Relaxed structures: amorphous Al0.9Zn0.1O1.45 on GaN

The learned potential PET-MAD made the insulator by melting and quenching. DFT then relaxed each cell, the stacks only partly.

A periodic stack with two interfaces, and hydrogen caps where the channel is cut (Al48Ga120H18N120O86Zn5), relaxed in r2SCAN:
397
Lattice="9.5674 5.5237 0 -9.5674 5.5237 0 0 0 47.0629" pbc="T T T"
Ga -4.722 2.757 0.068
Ga -1.591 2.787 0.094
Ga -6.435 5.504 0.146
Ga 3.194 5.513 0.139
Ga 9.538 5.529 0.065
Ga 6.44 5.558 0.06
N 3.223 1.879 0.577
N -1.649 4.679 0.557
N 0.045 7.361 0.571
N 3.201 7.382 0.636
N -1.596 10.077 0.639
N -3.133 1.836 0.739
N 0.02 1.854 0.719
N -4.806 4.619 0.671
N 1.592 4.56 0.661
N 4.823 4.644 0.664
N -3.234 7.398 0.652
N 1.541 10.067 0.666
Ga -3.18 1.837 2.64
Ga 0.007 1.844 2.622
Ga 3.197 1.86 2.569
Ga -4.777 4.609 2.602
Ga -1.608 4.622 2.561
Ga 1.589 4.589 2.601
Ga 4.795 4.602 2.609
Ga -3.197 7.37 2.574
Ga 0.009 7.371 2.551
Ga 3.185 7.378 2.591
Ga -1.596 10.114 2.586
Ga 1.579 10.108 2.605
N 0 0 3.237
N -4.784 2.762 3.237
N -1.595 2.762 3.237
N 1.595 2.762 3.237
N 4.784 2.762 3.237
N -6.378 5.524 3.237
N -3.189 5.524 3.237
N 0 5.524 3.237
N 3.189 5.524 3.237
N 6.378 5.524 3.237
N -1.595 8.286 3.237
N 1.595 8.286 3.237
Ga 0 0 5.194
Ga -4.784 2.762 5.194
Ga -1.595 2.762 5.194
Ga 1.595 2.762 5.194
Ga 4.784 2.762 5.194
Ga -6.378 5.524 5.194
Ga -3.189 5.524 5.194
Ga 0 5.524 5.194
Ga 3.189 5.524 5.194
Ga 6.378 5.524 5.194
Ga -1.595 8.286 5.194
Ga 1.595 8.286 5.194
N -3.189 1.841 5.835
N 0 1.841 5.835
N 3.189 1.841 5.835
N -7.973 4.603 5.835
N -4.784 4.603 5.835
N -1.595 4.603 5.835
N 1.595 4.603 5.835
N 4.784 4.603 5.835
N 7.973 4.603 5.835
N -3.189 7.365 5.835
N 0 7.365 5.835
N 3.189 7.365 5.835
Ga -3.189 1.841 7.792
Ga 0 1.841 7.792
Ga 3.189 1.841 7.792
Ga -7.973 4.603 7.792
Ga -4.784 4.603 7.792
Ga -1.595 4.603 7.792
Ga 1.595 4.603 7.792
Ga 4.784 4.603 7.792
Ga 7.973 4.603 7.792
Ga -3.189 7.365 7.792
Ga 0 7.365 7.792
Ga 3.189 7.365 7.792
N 0 0 8.432
N -4.784 2.762 8.432
N -1.595 2.762 8.432
N 1.595 2.762 8.432
N 4.784 2.762 8.432
N -6.378 5.524 8.432
N -3.189 5.524 8.432
N 0 5.524 8.432
N 3.189 5.524 8.432
N 6.378 5.524 8.432
N -1.595 8.286 8.432
N 1.595 8.286 8.432
Ga 0 0 10.389
Ga -4.784 2.762 10.389
Ga -1.595 2.762 10.389
Ga 1.595 2.762 10.389
Ga 4.784 2.762 10.389
Ga -6.378 5.524 10.389
Ga -3.189 5.524 10.389
Ga 0 5.524 10.389
Ga 3.189 5.524 10.389
Ga 6.378 5.524 10.389
Ga -1.595 8.286 10.389
Ga 1.595 8.286 10.389
N -3.189 1.841 11.029
N 0 1.841 11.029
N 3.189 1.841 11.029
N -7.973 4.603 11.029
N -4.784 4.603 11.029
N -1.595 4.603 11.029
N 1.595 4.603 11.029
N 4.784 4.603 11.029
N 7.973 4.603 11.029
N -3.189 7.365 11.029
N 0 7.365 11.029
N 3.189 7.365 11.029
H -3.189 1.841 12.049
H 0 1.841 12.049
H 3.189 1.841 12.049
H -7.973 4.603 12.049
H -1.595 4.603 12.049
H 4.784 4.603 12.049
H -3.189 7.365 12.049
H 0 7.365 12.049
H 3.189 7.365 12.049
H -3.189 1.841 16.009
H 0 1.841 16.009
H 3.189 1.841 16.009
H -7.973 4.603 16.009
H -1.595 4.603 16.009
H 4.784 4.603 16.009
H -3.189 7.365 16.009
H 0 7.365 16.009
H 3.189 7.365 16.009
N -3.189 1.841 17.029
N 0 1.841 17.029
N 3.189 1.841 17.029
N -7.973 4.603 17.029
N -4.784 4.603 17.029
N -1.595 4.603 17.029
N 1.595 4.603 17.029
N 4.784 4.603 17.029
N 7.973 4.603 17.029
N -3.189 7.365 17.029
N 0 7.365 17.029
N 3.189 7.365 17.029
Ga 0 0 17.669
Ga -4.784 2.762 17.669
Ga -1.595 2.762 17.669
Ga 1.595 2.762 17.669
Ga 4.784 2.762 17.669
Ga -6.378 5.524 17.669
Ga -3.189 5.524 17.669
Ga 0 5.524 17.669
Ga 3.189 5.524 17.669
Ga 6.378 5.524 17.669
Ga -1.595 8.286 17.669
Ga 1.595 8.286 17.669
N 0 0 19.626
N -4.784 2.762 19.626
N -1.595 2.762 19.626
N 1.595 2.762 19.626
N 4.784 2.762 19.626
N -6.378 5.524 19.626
N -3.189 5.524 19.626
N 0 5.524 19.626
N 3.189 5.524 19.626
N 6.378 5.524 19.626
N -1.595 8.286 19.626
N 1.595 8.286 19.626
Ga -3.189 1.841 20.266
Ga 0 1.841 20.266
Ga 3.189 1.841 20.266
Ga -7.973 4.603 20.266
Ga -4.784 4.603 20.266
Ga -1.595 4.603 20.266
Ga 1.595 4.603 20.266
Ga 4.784 4.603 20.266
Ga 7.973 4.603 20.266
Ga -3.189 7.365 20.266
Ga 0 7.365 20.266
Ga 3.189 7.365 20.266
N -3.189 1.841 22.223
N 0 1.841 22.223
N 3.189 1.841 22.223
N -7.973 4.603 22.223
N -4.784 4.603 22.223
N -1.595 4.603 22.223
N 1.595 4.603 22.223
N 4.784 4.603 22.223
N 7.973 4.603 22.223
N -3.189 7.365 22.223
N 0 7.365 22.223
N 3.189 7.365 22.223
Ga 0 0 22.863
Ga -4.784 2.762 22.863
Ga -1.595 2.762 22.863
Ga 1.595 2.762 22.863
Ga 4.784 2.762 22.863
Ga -6.378 5.524 22.863
Ga -3.189 5.524 22.863
Ga 0 5.524 22.863
Ga 3.189 5.524 22.863
Ga 6.378 5.524 22.863
Ga -1.595 8.286 22.863
Ga 1.595 8.286 22.863
N 0 0 24.82
N -4.784 2.762 24.82
N -1.595 2.762 24.82
N 1.595 2.762 24.82
N 4.784 2.762 24.82
N -6.378 5.524 24.82
N -3.189 5.524 24.82
N 0 5.524 24.82
N 3.189 5.524 24.82
N 6.378 5.524 24.82
N -1.595 8.286 24.82
N 1.595 8.286 24.82
Ga -4.769 4.608 25.446
Ga -1.607 4.6 25.447
Ga 1.598 4.6 25.444
Ga 4.775 4.598 25.447
Ga -0.002 7.368 25.442
Ga 3.186 7.377 25.433
Ga -3.18 1.841 25.46
Ga -0.013 1.832 25.487
Ga -7.975 4.606 25.48
Ga -6.382 7.359 25.48
Ga -3.185 7.366 25.468
Ga -1.588 10.13 25.508
N -0.037 1.811 27.441
N -7.969 4.606 27.444
N -4.72 4.613 27.375
N -1.624 4.6 27.369
N 1.597 4.588 27.384
N 4.733 4.58 27.381
N 6.395 7.35 27.407
N -3.189 7.391 27.414
N -0.011 7.361 27.369
N 3.188 7.422 27.351
N 7.979 4.613 27.514
N -6.398 7.319 27.471
Ga -0.016 5.504 27.92
Ga -4.759 2.77 27.959
Ga 1.56 2.76 28.038
Ga 4.764 2.75 28.021
Ga -6.332 5.443 28.041
Ga 6.325 5.52 28.032
Ga 3.163 5.568 27.998
Ga 1.574 8.272 28.028
Ga -1.61 2.782 28.093
Ga -3.159 5.554 28.093
Ga -1.588 8.271 28.088
Ga -9.539 5.522 28.184
O 3.03 6.051 29.736
O -4.607 2.746 29.825
O 1.209 2.712 29.835
O -5.863 5.143 29.848
O -0.126 5.447 29.755
O 5.788 5.462 29.786
O -1.637 3.107 29.912
O -4.786 8.149 29.929
O -1.414 8.142 29.942
O 1.341 8.257 29.873
O -3.091 5.859 29.956
O -9.26 5.359 30.09
Al -1.419 6.329 30.688
Al 5.398 4.067 30.783
Al -4.931 6.499 30.776
Al 1.651 6.628 30.819
Al 4.56 6.613 30.812
Al 1.157 1.269 30.93
Al -5.752 3.652 30.908
Al 0.023 3.833 30.852
Al -0.016 9.013 30.854
Al -2.967 3.313 31.098
O 1.418 4.93 31.627
O -6.733 6.599 31.588
O 3.153 7.663 31.6
O 4.274 5.029 31.738
O -0.033 7.084 31.71
O 6.08 7.266 31.779
O 0.03 2.27 31.918
O -4.375 4.311 31.903
O -1.468 4.648 31.891
O 6.667 3.951 31.981
O -3.983 6.918 32.286
Al 2.805 4.622 32.603
Zn 6.879 5.779 32.587
O 0.122 9.385 32.563
Al -3.242 8.28 33.208
O 2.93 3.062 33.34
Al -4.21 5.415 33.327
Al -6.767 6.847 33.401
Al -0.002 7.708 33.433
Al -0.25 1.832 33.623
Al -1.155 4.736 33.709
O 1.185 0.854 33.789
O 7.996 6.211 34.01
O -1.761 7.844 34.026
O -5.666 5.738 34.139
O 2.96 5.422 34.166
O -2.741 5.369 34.256
O -0.043 6.011 34.304
Zn 0.99 10.059 34.292
O 5.247 3.349 34.424
O 1.506 8.098 34.39
O -0.762 3.248 34.464
Al 3.451 3.786 34.95
Al 2.771 6.997 34.995
Al -2.007 6.676 35.479
O 4.246 7.657 35.513
Al 7.924 5.887 35.744
O 2.43 2.747 35.913
O -0.04 10.568 35.889
Al 5.787 3.425 36.119
Al 0.296 6.06 36.146
O 7.208 4.373 36.423
O 4.41 4.48 36.372
O -1.268 5.241 36.374
O -3.399 7.247 36.387
O -0.554 7.612 36.422
O -2.442 1.783 36.461
O 2.016 6.107 36.537
Al -1.755 3.548 36.805
Al 5.369 7.735 36.794
Al -0.705 9.281 36.892
Zn -4.382 5.642 37.022
O -3.581 3.897 37.115
Al 3.388 5.351 37.475
Al 2.477 2.288 37.568
O -0.426 3.293 37.846
O -5.803 6.607 37.795
O 4.497 6.668 38.068
O 2.906 3.896 38.417
O -0.437 9.95 38.472
O 1.291 1.492 38.862
Al 0.091 2.89 39.425
Al -8.701 5.28 39.373
Zn -6.014 6.235 39.616
O -7.169 4.498 39.691
O 6.576 5.681 39.713
Al 7.838 4.53 39.843
Al 5.069 6.433 39.777
Al 2.86 3.914 40.21
O -2.242 8.474 40.213
O 1.119 4.034 40.38
O -1.169 2.455 40.49
O 3.714 5.441 40.579
O 4.526 7.825 40.748
O 3.616 2.439 40.795
O -0.225 10.678 40.76
Al -6.062 3.772 40.905
O -5.195 5.347 41.165
Zn 0.278 5.25 41.72
Al -1.948 7.903 41.814
Al 3.337 6.607 41.908
O -0.87 6.614 42.042
Al -5.198 6.948 42.007
O 2.452 8.212 41.988
Al -1.219 2.462 42.164
Al -0.297 10.424 42.481
O -3.601 7.435 42.699
O 2.038 5.734 42.808
O -1.594 9.367 42.793
O -0.259 3.721 42.913
O -0.449 1.075 43.09
O -2.648 2.184 43.202
O 4.563 6.431 43.303
O 1.282 10.294 43.306
O -6.227 6.655 43.418
O -5.483 3.855 43.524
Al 2.296 8.916 43.587
Al -4.262 2.502 43.781
Al -5.409 5.425 44.371
Al -8.126 6.258 44.388
Al -3.279 7.639 44.435
Al -1.631 1.162 44.503
Al 1.847 6.081 44.481
Al 0.1 3.587 44.565
Al 4.902 5.158 44.575
O 1.85 7.842 44.983
O 1.426 2.479 45.12
O 5.138 3.391 45.097
O 0.479 5.202 45.242
O 6.484 5.774 45.225
O -3.981 6.07 45.211
O -0.162 0.262 45.332
O -1.268 2.751 45.349
O -1.784 7.758 45.275
O -4.223 2.864 45.448
O -6.837 5.328 45.419
O 3.303 5.439 45.35
Ga 1.634 8.263 46.944
Ga 1.588 2.715 47.021
Ga 4.819 2.852 46.982
Ga -3.3 5.602 46.974
Ga -1.602 8.24 46.981
Ga 0.011 5.522 47.053

A periodic stack with two interfaces, and hydrogen caps where the channel is cut (Al48Ga120H18N120O86Zn5), relaxed in r2SCAN:
397
Lattice="9.5674 5.5237 0 -9.5674 5.5237 0 0 0 45.4935" pbc="T T T"
Ga -3.274 5.497 0.006
Ga -0.001 0.011 0.108
Ga -6.439 5.543 0.106
Ga 3.075 5.551 0.066
Ga 4.705 8.224 0.091
N -3.188 7.368 0.547
N -0.065 1.871 0.618
N 3.17 1.884 0.649
N -1.652 4.598 0.553
N 4.74 4.633 0.569
N 6.363 7.315 0.587
N -0.005 7.39 0.587
N -4.839 4.573 0.672
N 1.511 4.636 0.699
N 3.119 7.375 0.69
N -1.585 10.091 0.677
N 1.58 10.131 0.705
Ga 0.006 7.373 2.547
Ga -0.01 1.851 2.576
Ga 3.185 1.854 2.596
Ga -4.791 4.6 2.616
Ga -1.595 4.598 2.557
Ga 1.58 4.608 2.608
Ga 4.78 4.611 2.569
Ga -3.178 7.37 2.556
Ga 3.17 7.371 2.611
Ga 6.387 7.354 2.565
Ga -1.591 10.116 2.599
Ga 1.593 10.117 2.619
N 0 0 3.237
N -4.784 2.762 3.237
N -1.595 2.762 3.237
N 1.595 2.762 3.237
N 4.784 2.762 3.237
N -6.378 5.524 3.237
N -3.189 5.524 3.237
N 0 5.524 3.237
N 3.189 5.524 3.237
N 6.378 5.524 3.237
N -1.595 8.286 3.237
N 1.595 8.286 3.237
Ga 0 0 5.194
Ga -4.784 2.762 5.194
Ga -1.595 2.762 5.194
Ga 1.595 2.762 5.194
Ga 4.784 2.762 5.194
Ga -6.378 5.524 5.194
Ga -3.189 5.524 5.194
Ga 0 5.524 5.194
Ga 3.189 5.524 5.194
Ga 6.378 5.524 5.194
Ga -1.595 8.286 5.194
Ga 1.595 8.286 5.194
N -3.189 1.841 5.835
N 0 1.841 5.835
N 3.189 1.841 5.835
N -7.973 4.603 5.835
N -4.784 4.603 5.835
N -1.595 4.603 5.835
N 1.595 4.603 5.835
N 4.784 4.603 5.835
N 7.973 4.603 5.835
N -3.189 7.365 5.835
N 0 7.365 5.835
N 3.189 7.365 5.835
Ga -3.189 1.841 7.791
Ga 0 1.841 7.791
Ga 3.189 1.841 7.791
Ga -7.973 4.603 7.791
Ga -4.784 4.603 7.791
Ga -1.595 4.603 7.791
Ga 1.595 4.603 7.791
Ga 4.784 4.603 7.791
Ga 7.973 4.603 7.791
Ga -3.189 7.365 7.791
Ga 0 7.365 7.791
Ga 3.189 7.365 7.791
N 0 0 8.432
N -4.784 2.762 8.432
N -1.595 2.762 8.432
N 1.595 2.762 8.432
N 4.784 2.762 8.432
N -6.378 5.524 8.432
N -3.189 5.524 8.432
N 0 5.524 8.432
N 3.189 5.524 8.432
N 6.378 5.524 8.432
N -1.595 8.286 8.432
N 1.595 8.286 8.432
Ga 0 0 10.389
Ga -4.784 2.762 10.389
Ga -1.595 2.762 10.389
Ga 1.595 2.762 10.389
Ga 4.784 2.762 10.389
Ga -6.378 5.524 10.389
Ga -3.189 5.524 10.389
Ga 0 5.524 10.389
Ga 3.189 5.524 10.389
Ga 6.378 5.524 10.389
Ga -1.595 8.286 10.389
Ga 1.595 8.286 10.389
N -3.189 1.841 11.029
N 0 1.841 11.029
N 3.189 1.841 11.029
N -7.973 4.603 11.029
N -4.784 4.603 11.029
N -1.595 4.603 11.029
N 1.595 4.603 11.029
N 4.784 4.603 11.029
N 7.973 4.603 11.029
N -3.189 7.365 11.029
N 0 7.365 11.029
N 3.189 7.365 11.029
H -3.189 1.841 12.049
H 0 1.841 12.049
H 3.189 1.841 12.049
H -7.973 4.603 12.049
H -1.595 4.603 12.049
H 4.784 4.603 12.049
H -3.189 7.365 12.049
H 0 7.365 12.049
H 3.189 7.365 12.049
H -3.189 1.841 16.009
H 0 1.841 16.009
H 3.189 1.841 16.009
H -7.973 4.603 16.009
H -1.595 4.603 16.009
H 4.784 4.603 16.009
H -3.189 7.365 16.009
H 0 7.365 16.009
H 3.189 7.365 16.009
N -3.189 1.841 17.029
N 0 1.841 17.029
N 3.189 1.841 17.029
N -7.973 4.603 17.029
N -4.784 4.603 17.029
N -1.595 4.603 17.029
N 1.595 4.603 17.029
N 4.784 4.603 17.029
N 7.973 4.603 17.029
N -3.189 7.365 17.029
N 0 7.365 17.029
N 3.189 7.365 17.029
Ga 0 0 17.669
Ga -4.784 2.762 17.669
Ga -1.595 2.762 17.669
Ga 1.595 2.762 17.669
Ga 4.784 2.762 17.669
Ga -6.378 5.524 17.669
Ga -3.189 5.524 17.669
Ga 0 5.524 17.669
Ga 3.189 5.524 17.669
Ga 6.378 5.524 17.669
Ga -1.595 8.286 17.669
Ga 1.595 8.286 17.669
N 0 0 19.626
N -4.784 2.762 19.626
N -1.595 2.762 19.626
N 1.595 2.762 19.626
N 4.784 2.762 19.626
N -6.378 5.524 19.626
N -3.189 5.524 19.626
N 0 5.524 19.626
N 3.189 5.524 19.626
N 6.378 5.524 19.626
N -1.595 8.286 19.626
N 1.595 8.286 19.626
Ga -3.189 1.841 20.266
Ga 0 1.841 20.266
Ga 3.189 1.841 20.266
Ga -7.973 4.603 20.266
Ga -4.784 4.603 20.266
Ga -1.595 4.603 20.266
Ga 1.595 4.603 20.266
Ga 4.784 4.603 20.266
Ga 7.973 4.603 20.266
Ga -3.189 7.365 20.266
Ga 0 7.365 20.266
Ga 3.189 7.365 20.266
N -3.189 1.841 22.223
N 0 1.841 22.223
N 3.189 1.841 22.223
N -7.973 4.603 22.223
N -4.784 4.603 22.223
N -1.595 4.603 22.223
N 1.595 4.603 22.223
N 4.784 4.603 22.223
N 7.973 4.603 22.223
N -3.189 7.365 22.223
N 0 7.365 22.223
N 3.189 7.365 22.223
Ga 0 0 22.863
Ga -4.784 2.762 22.863
Ga -1.595 2.762 22.863
Ga 1.595 2.762 22.863
Ga 4.784 2.762 22.863
Ga -6.378 5.524 22.863
Ga -3.189 5.524 22.863
Ga 0 5.524 22.863
Ga 3.189 5.524 22.863
Ga 6.378 5.524 22.863
Ga -1.595 8.286 22.863
Ga 1.595 8.286 22.863
N 0 0 24.82
N -4.784 2.762 24.82
N -1.595 2.762 24.82
N 1.595 2.762 24.82
N 4.784 2.762 24.82
N -6.378 5.524 24.82
N -3.189 5.524 24.82
N 0 5.524 24.82
N 3.189 5.524 24.82
N 6.378 5.524 24.82
N -1.595 8.286 24.82
N 1.595 8.286 24.82
Ga 0 1.845 25.447
Ga 1.6 4.606 25.441
Ga 3.191 7.369 25.442
Ga -7.98 4.612 25.453
Ga -4.777 4.592 25.474
Ga -1.586 4.604 25.461
Ga 4.8 4.609 25.505
Ga -6.377 7.36 25.453
Ga -3.178 7.368 25.489
Ga -0.002 7.364 25.464
Ga 6.383 7.357 25.528
Ga -1.591 10.122 25.526
N 0.02 1.88 27.367
N -7.989 4.636 27.381
N -4.739 4.557 27.431
N -1.54 4.622 27.396
N 1.657 4.602 27.366
N -6.365 7.327 27.392
N 0.028 7.35 27.398
N 3.197 7.373 27.351
N 4.851 4.612 27.5
N 6.422 7.337 27.538
N -3.147 7.369 27.456
N -1.544 10.102 27.525
Ga 1.625 2.774 27.975
Ga -6.356 5.461 28.011
Ga -3.151 5.499 28.018
Ga 0.093 5.526 28.035
Ga 3.223 5.553 28.005
Ga -4.789 8.261 28.037
Ga 1.605 8.311 27.971
Ga 0.033 0.077 28.082
Ga -1.539 2.793 28.065
Ga 4.768 8.23 28.124
Ga -1.507 8.24 28.166
Ga 6.464 5.492 28.269
O 1.678 2.868 29.846
O -6.423 5.276 29.847
O 3.078 5.708 29.841
O 1.592 8.447 29.779
O 0.008 0.547 29.887
O -1.21 3.09 29.881
O -2.944 5.404 29.888
O 0.208 5.362 29.88
O -4.918 8.016 29.864
O 4.429 8.008 29.916
O -1.515 7.886 30.009
O 6.659 5.33 30.187
Al -1.371 4.75 30.498
Zn -3.319 7.323 30.491
Zn -6.483 7.155 30.583
Al 2.805 7.509 30.719
Al 0.159 2.238 30.796
Al 1.846 4.726 30.88
Zn -5.044 4.114 31.012
Al 1.659 10.021 30.954
Zn 4.939 5.333 31.153
Al 8.226 5.424 31.238
O -0.102 9.633 31.41
Al -0.928 8.093 31.709
O 0.708 3.694 31.889
O 3.488 4.147 31.876
O -7.587 6.123 31.888
O 1.92 6.323 31.873
O 2.821 8.972 31.862
O -0.965 1.492 31.977
O -1.474 5.157 32.214
O -2.715 7.513 32.349
O -3.698 3.971 32.379
O 4.617 6.764 32.662
Al -3.13 5.678 32.894
O 7.498 5.012 32.997
Al -0.219 4.337 33.222
Al 3.024 6.221 33.254
Al -4.046 2.582 33.45
Al -6.782 6.143 33.44
O -4.952 6.096 33.356
Al 3.634 3.47 33.492
O -0.719 8.129 33.499
Al -1.227 1.159 33.685
Al -2.428 8.935 33.776
O 2.492 2.254 34.064
O 5.301 3.474 34.068
O -0.431 2.985 34.332
O 0.045 5.657 34.337
O 0.296 0.631 34.435
O 3.051 4.861 34.397
O 2.31 7.284 34.412
O -2.679 1.978 34.453
Al 0.485 7.451 34.644
O -4.949 3.43 34.718
O -2.877 5.507 34.685
O -6.737 5.098 34.882
Al -4.752 5.22 34.979
Al 1.021 2.282 35.237
Al 2.857 8.782 35.195
O 1.07 8.974 35.412
Al -1.312 5.648 35.532
Al -8.663 5.147 35.732
O -2.442 8.993 35.7
Al 5.392 3.707 35.84
Al -2.051 2.803 36.033
Al 2.809 4.881 36.144
O -0.61 7.13 36.14
O 1.448 3.734 36.264
O 4.648 5.231 36.509
O 1.54 1.085 36.569
O 4.401 2.579 36.642
O -1.244 4.328 36.645
O -1.009 1.715 36.807
O -4.65 5.349 36.798
Al -1.121 8.611 36.879
O -0.403 10.189 36.881
O 3.263 8.513 36.954
O -3.573 2.519 37.092
O 2.025 5.898 37.316
Al -4.807 3.754 37.584
Al 5.449 6.391 37.631
Al 0.472 4.502 37.667
Al 8.443 5.902 37.835
Al -4.983 6.839 37.793
Al 2.638 7.316 38.111
Al 1.468 1.513 38.24
O 6.792 5.46 38.348
O -1.25 8.323 38.638
O 1.1 3.156 38.778
O -0.174 5.596 38.834
O -6.468 6.494 38.768
O 4.281 6.923 38.875
O -3.809 7.348 38.997
O 0.129 0.553 39.057
O 1.508 8.069 39.206
O -5.01 4.039 39.291
Zn -2.857 9.246 39.3
Al -0.101 7.169 39.426
Al 4.569 8.116 40.248
Al -6.469 5.97 40.457
Al 0.989 3.17 40.558
Al -3.471 7.096 40.693
Al 0.009 0.65 40.821
O 1.679 1.459 40.952
O -0.585 2.486 40.967
Al 1.64 8.542 40.987
O 0.242 7.394 41.194
O -3.281 8.838 41.176
O 1.57 4.549 41.336
O -5.037 6.523 41.341
O 3.209 7.618 41.288
O -3.582 2.798 41.388
O -6.891 4.532 41.356
O -2.221 6.295 41.537
O 0.324 9.98 41.56
O 7.933 5.896 41.656
Al -1.985 2.078 41.87
O 4.731 5.517 42.185
Al -0.863 6.857 42.441
Al 5.55 4.097 42.578
Al 3.715 6.768 42.733
Al -1.144 10.071 42.806
Al -7.881 4.799 42.929
Al -3.729 3.583 43.004
Al 1.388 4.718 43.006
Al -5.072 6.484 43.072
O -2.159 2.843 43.513
O -1.208 8.31 43.478
O -3.858 5.248 43.649
O -0.094 5.655 43.556
O -4.711 8.168 43.578
O 1.815 8.691 43.602
O 1.372 3.162 43.749
O 6.784 4.76 43.731
O -6.565 5.805 43.735
O 4.62 8.05 43.721
O 2.616 5.825 43.77
O 0.134 10.933 43.782
Ga -1.642 2.753 45.37
Ga 6.415 5.45 45.44
Ga -0.049 5.559 45.446
Ga -1.565 8.307 45.356
Ga 1.587 8.326 45.373
Ga 1.544 2.801 45.474
Ga 4.755 2.792 45.477
